Relaxed structures: Fm-3m Na2Te(110) on I-42d CaGeN2(110)

3 cells of Na2Te(110) on 4 of CaGeN2(110), with [001] along [001]; the film is strained by +0.3% and −2.2% in the plane and +0.9% along its normal. The learned potential PET-MAD placed the film on the substrate, for up to three pairs of terminations. DFT then relaxed up to 6 Å on each side of the interface, with the rest of the substrate held and the rest of the film rigid, and the same atoms of each slab alone.

The interface (40 Ca, 40 Ge, 80 N, 48 Na and 24 Te atoms), relaxed in r2SCAN+rVV10:
232
Lattice="4.7829 5.2024 0 -11.3171 10.4047 0 0 0 51.84" pbc="T T F"
N -1.211 5.138 6.701
N 4.01 5.138 6.701
N -6.869 10.34 6.701
N -1.649 10.34 6.701
Ca -0.342 2.442 6.827
Ca -6 7.644 6.827
Ca -0.779 7.644 6.827
Ca -6.438 12.846 6.827
Ge -2.823 5.354 7.336
Ge 2.398 5.354 7.336
Ge -8.482 10.556 7.336
Ge -3.261 10.556 7.336
N -3.797 6.898 7.431
N 1.424 6.898 7.431
N -9.455 12.101 7.431
N -4.234 12.101 7.431
N -3.385 4.334 8.732
N 1.835 4.334 8.732
N -9.044 9.537 8.732
N -3.823 9.536 8.732
Ca -5.529 5.261 8.928
Ca -0.309 5.261 8.928
Ca -11.188 10.463 8.928
Ca -5.967 10.463 8.928
Ge 2.38 2.594 8.989
Ge -3.278 7.796 8.989
Ge 1.942 7.796 8.989
Ge -3.716 12.999 8.989
N -1.043 2.167 9.225
N -6.702 7.369 9.225
N -1.481 7.369 9.225
N -7.14 12.572 9.225
N 1.563 2.141 10.589
N -4.096 7.343 10.589
N 1.125 7.343 10.589
N -4.533 12.546 10.589
Ge -0.22 2.609 10.86
Ca -2.995 5.225 10.913
Ca 2.226 5.225 10.913
Ge -5.879 7.811 10.86
Ge -0.658 7.811 10.86
Ca -8.653 10.427 10.913
Ca -3.432 10.427 10.913
Ge -6.316 13.013 10.86
N -0.801 4.347 11.172
N -6.46 9.55 11.172
N -1.239 9.55 11.172
N -6.897 14.752 11.172
N -0.593 1.745 12.483
N -6.251 6.947 12.483
N -1.031 6.947 12.483
N -6.689 12.15 12.483
Ge 0 0 12.787
Ca -2.829 2.601 12.787
Ca 2.391 2.601 12.787
Ge -5.659 5.202 12.787
Ge -0.438 5.202 12.787
Ca -8.488 7.803 12.787
Ca -3.267 7.803 12.787
Ge -6.096 10.405 12.787
N -3.87 4.758 13.091
N 1.351 4.758 13.091
N -9.529 9.96 13.091
N -4.308 9.96 13.091
N -1.26 4.758 14.404
N 3.961 4.758 14.404
N -6.918 9.96 14.404
N -1.697 9.96 14.404
Ca -0.219 2.601 14.708
Ge -3.048 5.202 14.708
Ge 2.173 5.202 14.708
Ca -5.877 7.803 14.708
Ca -0.657 7.803 14.708
Ge -8.707 10.405 14.708
Ge -3.486 10.405 14.708
Ca -6.315 13.006 14.708
N -3.641 6.947 15.013
N 1.58 6.947 15.013
N -9.299 12.15 15.013
N -4.079 12.15 15.013
N -3.422 4.346 16.326
N 1.799 4.346 16.326
N -9.081 9.549 16.326
N -3.86 9.549 16.326
Ca 0 0 16.63
Ge -2.829 2.601 16.63
Ge 2.391 2.601 16.63
Ca -5.659 5.202 16.63
Ca -0.438 5.202 16.63
Ge -8.488 7.803 16.63
Ge -3.267 7.803 16.63
Ca -6.096 10.405 16.63
N -1.041 2.157 16.934
N -6.699 7.359 16.934
N -1.479 7.359 16.934
N -7.137 12.562 16.934
N 1.57 2.157 18.247
N -4.089 7.359 18.247
N 1.132 7.359 18.247
N -4.527 12.562 18.247
Ge -0.219 2.601 18.552
Ca -3.048 5.202 18.552
Ca 2.173 5.202 18.552
Ge -5.877 7.803 18.552
Ge -0.657 7.803 18.552
Ca -8.707 10.405 18.552
Ca -3.486 10.405 18.552
Ge -6.315 13.006 18.552
N -0.812 4.346 18.856
N -6.47 9.549 18.856
N -1.25 9.549 18.856
N -6.908 14.751 18.856
N -1.052 6.94 20.146
N -0.592 1.746 20.162
N -6.262 6.964 20.178
N -6.627 12.144 20.198
Ca -2.733 2.752 20.385
Ca -3.264 7.753 20.446
Ca -8.836 12.999 20.413
Ge -0.002 0.012 20.468
Ge -5.683 5.224 20.49
Ge -0.441 5.216 20.453
Ge -6.077 10.376 20.507
Ca -3.702 12.991 20.48
N 1.315 4.657 20.68
N -3.868 4.888 20.741
N -9.524 9.996 20.745
N -4.297 9.877 20.833
N -1.266 4.748 22.069
N 3.92 4.763 22.067
N -6.924 9.918 22.129
Ge 2.114 5.199 22.24
N -1.651 10.038 22.174
Ca -0.034 2.729 22.345
Ge -3.033 5.248 22.358
N 1.554 6.944 22.416
Ca -0.655 7.806 22.41
Ge -8.709 10.402 22.362
Ca -5.697 7.792 22.469
Ge -3.473 10.32 22.476
Ca -6.271 13.05 22.482
N -3.438 7.007 22.747
N -4.148 12.044 22.682
N -9.193 12.163 22.658
N 1.474 4.325 23.744
Ge -2.652 2.679 23.825
N -3.456 4.29 23.891
N -9.296 9.481 23.873
Ge 2.531 2.887 24.043
Ge -8.325 7.939 23.98
N -3.905 9.48 24.127
Ca 4.646 5.208 24.32
Ge -2.978 7.851 24.353
Ca -0.639 4.947 24.531
Ca -6.217 10.188 24.511
Ca -0.802 10.203 24.536
N -1.104 2.333 24.58
N -6.719 7.715 24.647
N -1.203 7.791 24.695
N -7.176 13.258 24.723
Na -1.909 2.632 26.85
Te -3.759 6.694 26.805
Na -0.67 7.161 26.969
Na -6.66 7.641 26.99
Na -3.878 9.816 26.953
Na -7.348 13.534 27.046
Te 0.775 4.006 27.329
Te -6.779 10.595 27.527
Na -9.643 11.475 27.616
Te 1.069 8.039 29.631
Na -4.408 5.814 29.679
Te -2.683 11.377 29.687
Te -6.381 15.057 29.707
Na -0.572 2.603 29.795
Na 1.881 5.103 29.848
Na -2.005 8.418 29.833
Na -8.076 9.228 29.854
Na -5.675 11.988 29.879
Te 0.604 3.687 32.344
Na -2.478 4.12 32.344
Na -0.087 6.721 32.344
Te -3.169 7.155 32.344
Na -6.251 7.588 32.344
Na -3.859 10.19 32.344
Te -6.941 10.623 32.344
Na -10.023 11.057 32.344
Na -7.632 13.658 32.344
Na -0.592 2.386 34.921
Na 1.799 4.987 34.921
Na -4.365 5.854 34.921
Te 1.109 8.022 34.921
Na -1.973 8.455 34.921
Na -8.137 9.322 34.921
Te -2.664 11.49 34.921
Na -5.745 11.924 34.921
Te -6.436 14.958 34.921
Te 0.604 3.687 37.497
Na -2.478 4.12 37.497
Na -0.087 6.721 37.497
Te -3.169 7.155 37.497
Na -6.251 7.588 37.497
Na -3.859 10.19 37.497
Te -6.941 10.623 37.497
Na -10.023 11.057 37.497
Na -7.632 13.658 37.497
Na -0.592 2.386 40.073
Na 1.799 4.987 40.073
Na -4.365 5.854 40.073
Te 1.109 8.022 40.073
Na -1.973 8.455 40.073
Na -8.137 9.322 40.073
Te -2.664 11.49 40.073
Na -5.745 11.924 40.073
Te -6.436 14.958 40.073
Na -2.495 4.103 42.643
Na -0.07 6.734 42.644
Na -6.268 7.571 42.643
Na -3.842 10.203 42.644
Na -10.04 11.039 42.643
Na -7.614 13.671 42.644
Te 0.604 3.688 42.695
Te -3.169 7.157 42.695
Te -6.941 10.625 42.695
Na -0.7 2.261 45.099
Na 1.908 5.098 45.103
Na -4.472 5.729 45.099
Na -1.865 8.567 45.103
Na -8.244 9.197 45.099
Na -5.637 12.035 45.103
Te 1.112 8.016 45.186
Te -2.66 11.484 45.186
Te -6.432 14.953 45.186

The strained slab of Fm-3m Na2Te(110) alone (48 Na and 24 Te atoms), relaxed in r2SCAN+rVV10:
72
Lattice="4.7829 5.2024 0 -11.3171 10.4047 0 0 0 32" pbc="T T F"
Te 0.624 3.691 7.023
Te -3.148 7.159 7.023
Te -6.921 10.627 7.023
Na -2.354 4.241 7.106
Na -0.178 6.605 7.111
Na -6.126 7.709 7.106
Na -3.951 10.073 7.111
Na -9.898 11.177 7.106
Na -7.723 13.541 7.111
Te 1.126 8.032 9.515
Te -2.646 11.5 9.515
Te -6.419 14.969 9.515
Na -0.558 2.408 9.564
Na 1.801 4.979 9.566
Na -4.331 5.876 9.564
Na -1.971 8.447 9.566
Na -8.103 9.345 9.564
Na -5.744 11.915 9.566
Te 0.62 3.696 12.135
Na -2.462 4.129 12.135
Na -0.071 6.73 12.135
Te -3.153 7.164 12.135
Na -6.234 7.597 12.135
Na -3.843 10.198 12.135
Te -6.925 10.632 12.135
Na -10.007 11.066 12.135
Na -7.615 13.667 12.135
Na -0.576 2.395 14.711
Na 1.815 4.996 14.711
Na -4.348 5.863 14.711
Te 1.125 8.031 14.711
Na -1.957 8.464 14.711
Na -8.121 9.331 14.711
Te -2.647 11.499 14.711
Na -5.729 11.932 14.711
Te -6.42 14.967 14.711
Te 0.62 3.696 17.288
Na -2.462 4.129 17.288
Na -0.071 6.73 17.288
Te -3.153 7.164 17.288
Na -6.234 7.597 17.288
Na -3.843 10.198 17.288
Te -6.925 10.632 17.288
Na -10.007 11.066 17.288
Na -7.615 13.667 17.288
Na -0.576 2.395 19.864
Na 1.815 4.996 19.864
Na -4.348 5.863 19.864
Te 1.125 8.031 19.864
Na -1.957 8.464 19.864
Na -8.121 9.331 19.864
Te -2.647 11.499 19.864
Na -5.729 11.932 19.864
Te -6.42 14.967 19.864
Na -2.479 4.112 22.434
Na -0.053 6.743 22.435
Na -6.251 7.58 22.434
Na -3.826 10.211 22.435
Na -10.024 11.048 22.434
Na -7.598 13.68 22.435
Te 0.62 3.697 22.486
Te -3.152 7.165 22.486
Te -6.925 10.634 22.486
Na -0.683 2.269 24.89
Na 1.924 5.107 24.894
Na -4.456 5.738 24.89
Na -1.848 8.576 24.894
Na -8.228 9.206 24.89
Na -5.621 12.044 24.894
Te 1.129 8.025 24.977
Te -2.644 11.493 24.977
Te -6.416 14.961 24.977
